Relaxed surfaces of LaAl4NC3 (P-1)

Miller indices refer to the conventional cell with roughly a = 6.0 Å, b = 6.1 Å, c = 6.7 Å, alpha = 106.1°, beta = 106.2°, gamma = 87.1°. A slab's termination, or an adsorbate's site, needn't be the most stable one. Unless it was free, the lattice is the bulk crystal's, which may come from another functional.

A (210) slab with C added as an adsorbate (24 Al, 19 C, 6 La and 6 N atoms), relaxed in RPBE with the first 30 atoms held:
55
Lattice="6.7528 0 0 1.7215 13.2679 0 0 0 22.1995" pbc="T T F"
Al 1.699 9.905 6.683
Al 5.093 9.891 6.687
Al 1.711 5.988 6.974
Al 5.063 5.991 6.986
C 3.385 4.855 7.065
C 1.696 7.945 7.078
C 5.093 7.94 7.093
C 6.746 0.603 7.238
N 6.763 5.041 7.218
N 3.404 0.48 7.392
La 1.737 2.538 7.388
La 5.076 2.614 7.409
C 3.402 10.627 7.377
C 6.768 10.691 7.356
Al 6.791 12.699 7.44
Al 3.404 12.652 7.595
Al 3.391 8.369 7.962
Al 6.776 8.355 8.01
Al 3.385 4.825 9.096
Al 6.766 4.86 9.138
Al 6.743 0.719 9.348
Al 3.396 0.685 9.397
C 3.399 2.706 9.587
C 6.751 2.762 9.566
C 3.407 12.881 9.703
La 1.715 10.689 9.85
La 5.091 10.689 9.85
N 6.793 12.969 9.776
N 3.39 8.409 9.923
C 6.776 8.497 9.997
C 5.055 5.368 10.108
Al 1.708 7.372 10.125
C 1.711 5.374 10.196
Al 5.101 7.353 10.298
Al 1.696 3.212 10.556
Al 5.062 3.259 10.579
Al 3.4 12.987 11.681
Al 6.777 12.99 11.733
Al 3.533 8.77 12.037
Al 6.656 8.776 12.058
N 5.067 7.677 12.258
C 3.415 10.724 12.284
C 6.758 10.748 12.339
La 6.68 5.255 12.379
La 3.398 5.421 12.363
N 1.667 3.03 12.471
C 6.755 0.125 12.628
C 3.355 0.156 12.619
C 5.051 3.199 12.623
C 1.808 7.835 12.578
Al 3.367 2.085 12.711
Al 6.731 2.053 12.722
Al 1.721 11.445 13.007
Al 5.076 11.49 13.024
C 1.359 6.953 13.43

A (210) slab with C added as an adsorbate (24 Al, 19 C, 6 La and 6 N atoms), relaxed in RPBE with the first 30 atoms held:
55
Lattice="6.7528 0 0 1.7215 13.2679 0 0 0 22.1995" pbc="T T F"
Al 1.699 9.905 6.683
Al 5.093 9.891 6.687
Al 1.711 5.988 6.974
Al 5.063 5.991 6.986
C 3.385 4.855 7.065
C 1.696 7.945 7.078
C 5.093 7.94 7.093
C 6.746 0.603 7.238
N 6.763 5.041 7.218
N 3.404 0.48 7.392
La 1.737 2.538 7.388
La 5.076 2.614 7.409
C 3.402 10.627 7.377
C 6.768 10.691 7.356
Al 6.791 12.699 7.44
Al 3.404 12.652 7.595
Al 3.391 8.369 7.962
Al 6.776 8.355 8.01
Al 3.385 4.825 9.096
Al 6.766 4.86 9.138
Al 6.743 0.719 9.348
Al 3.396 0.685 9.397
C 3.399 2.706 9.587
C 6.751 2.762 9.566
C 3.407 12.881 9.703
La 1.715 10.689 9.85
La 5.091 10.689 9.85
N 6.793 12.969 9.776
N 3.39 8.409 9.923
C 6.776 8.497 9.997
C 5.074 5.375 10.109
Al 1.696 7.376 10.087
C 1.712 5.381 10.197
Al 5.071 7.368 10.309
Al 1.698 3.213 10.556
Al 5.085 3.265 10.58
Al 3.408 12.994 11.684
Al 6.791 12.991 11.729
Al 6.634 8.787 12.029
Al 3.487 8.762 12.165
N 5.037 7.68 12.269
C 3.42 10.722 12.326
C 6.769 10.761 12.322
La 3.46 5.265 12.363
La 6.746 5.426 12.378
N 1.706 3.036 12.47
C 6.765 0.141 12.628
C 3.369 0.157 12.614
C 5.098 3.21 12.625
Al 3.406 2.076 12.706
Al 6.767 2.077 12.726
C 1.622 7.854 12.672
Al 1.725 11.461 13.016
Al 5.091 11.495 13.027
C 2.035 6.92 13.486

A (210) slab with C added as an adsorbate (24 Al, 19 C, 6 La and 6 N atoms, net moment 0.7 μB), relaxed in RPBE with the first 30 atoms held:
55
Lattice="6.7528 0 0 1.7215 13.2679 0 0 0 22.1995" pbc="T T F"
Al 1.699 9.905 6.683
Al 5.093 9.891 6.687
Al 1.711 5.988 6.974
Al 5.063 5.991 6.986
C 3.385 4.855 7.065
C 1.696 7.945 7.078
C 5.093 7.94 7.093
C 6.746 0.603 7.238
N 6.763 5.041 7.218
N 3.404 0.48 7.392
La 1.737 2.538 7.388
La 5.076 2.614 7.409
C 3.402 10.627 7.377
C 6.768 10.691 7.356
Al 6.791 12.699 7.44
Al 3.404 12.652 7.595
Al 3.391 8.369 7.962
Al 6.776 8.355 8.01
Al 3.385 4.825 9.096
Al 6.766 4.86 9.138
Al 6.743 0.719 9.348
Al 3.396 0.685 9.397
C 3.399 2.706 9.587
C 6.751 2.762 9.566
C 3.407 12.881 9.703
La 1.715 10.689 9.85
La 5.091 10.689 9.85
N 6.793 12.969 9.776
N 3.39 8.409 9.923
C 6.776 8.497 9.997
C 1.718 5.364 10.119
C 5.067 5.367 10.181
Al 1.726 7.4 10.33
Al 5.081 7.423 10.314
Al 1.68 3.325 10.534
Al 5.071 3.295 10.501
Al 3.379 12.944 11.682
Al 6.801 12.999 11.735
Al 6.787 8.77 12.08
Al 3.404 8.734 12.212
N 5.067 7.687 12.304
C 6.781 10.778 12.347
N 1.655 3.104 12.44
La 3.467 5.589 12.386
La 6.868 5.695 12.421
C 3.402 10.736 12.354
Al 3.177 2.035 12.523
C 1.746 7.581 12.456
C 3.355 0.153 12.581
C 4.923 3.064 12.583
C 6.762 0.181 12.671
Al 6.841 2.111 12.808
Al 5.09 11.484 13.026
Al 1.716 11.478 13.066
C 5.548 3.8 13.51

A (210) slab (24 Al, 18 C, 6 La and 6 N atoms), relaxed in RPBE with the first 30 atoms held:
54
Lattice="6.7528 0 0 1.7215 13.2679 0 0 0 22.1995" pbc="T T F"
Al 1.699 9.905 6.683
Al 5.093 9.891 6.687
Al 1.711 5.988 6.974
Al 5.063 5.991 6.986
C 3.385 4.855 7.065
C 1.696 7.945 7.078
C 5.093 7.94 7.093
C 6.746 0.603 7.238
N 6.763 5.041 7.218
N 3.404 0.48 7.392
La 1.737 2.538 7.388
La 5.076 2.614 7.409
C 3.402 10.627 7.377
C 6.768 10.691 7.356
Al 6.791 12.699 7.44
Al 3.404 12.652 7.595
Al 3.391 8.369 7.962
Al 6.776 8.355 8.01
Al 3.385 4.825 9.096
Al 6.766 4.86 9.138
Al 6.743 0.719 9.348
Al 3.396 0.685 9.397
C 3.399 2.706 9.587
C 6.751 2.762 9.566
C 3.407 12.881 9.703
La 1.715 10.689 9.85
La 5.091 10.689 9.85
N 6.793 12.969 9.776
N 3.39 8.409 9.923
C 6.776 8.497 9.997
C 1.711 5.348 10.134
C 5.062 5.404 10.113
Al 5.066 7.425 10.301
Al 1.719 7.391 10.353
Al 1.696 3.25 10.56
Al 5.076 3.284 10.603
Al 3.406 13.021 11.689
Al 6.79 13.009 11.737
Al 6.777 8.724 12.105
La 3.4 5.504 12.293
La 6.74 5.562 12.308
N 5.057 7.633 12.306
Al 3.392 8.683 12.255
C 3.413 10.691 12.34
C 6.779 10.749 12.327
N 1.693 3.069 12.48
C 1.718 7.509 12.459
C 3.367 0.172 12.607
C 6.763 0.164 12.62
C 5.072 3.254 12.633
Al 3.394 2.121 12.712
Al 6.746 2.121 12.722
Al 1.729 11.472 13.016
Al 5.088 11.487 13.012
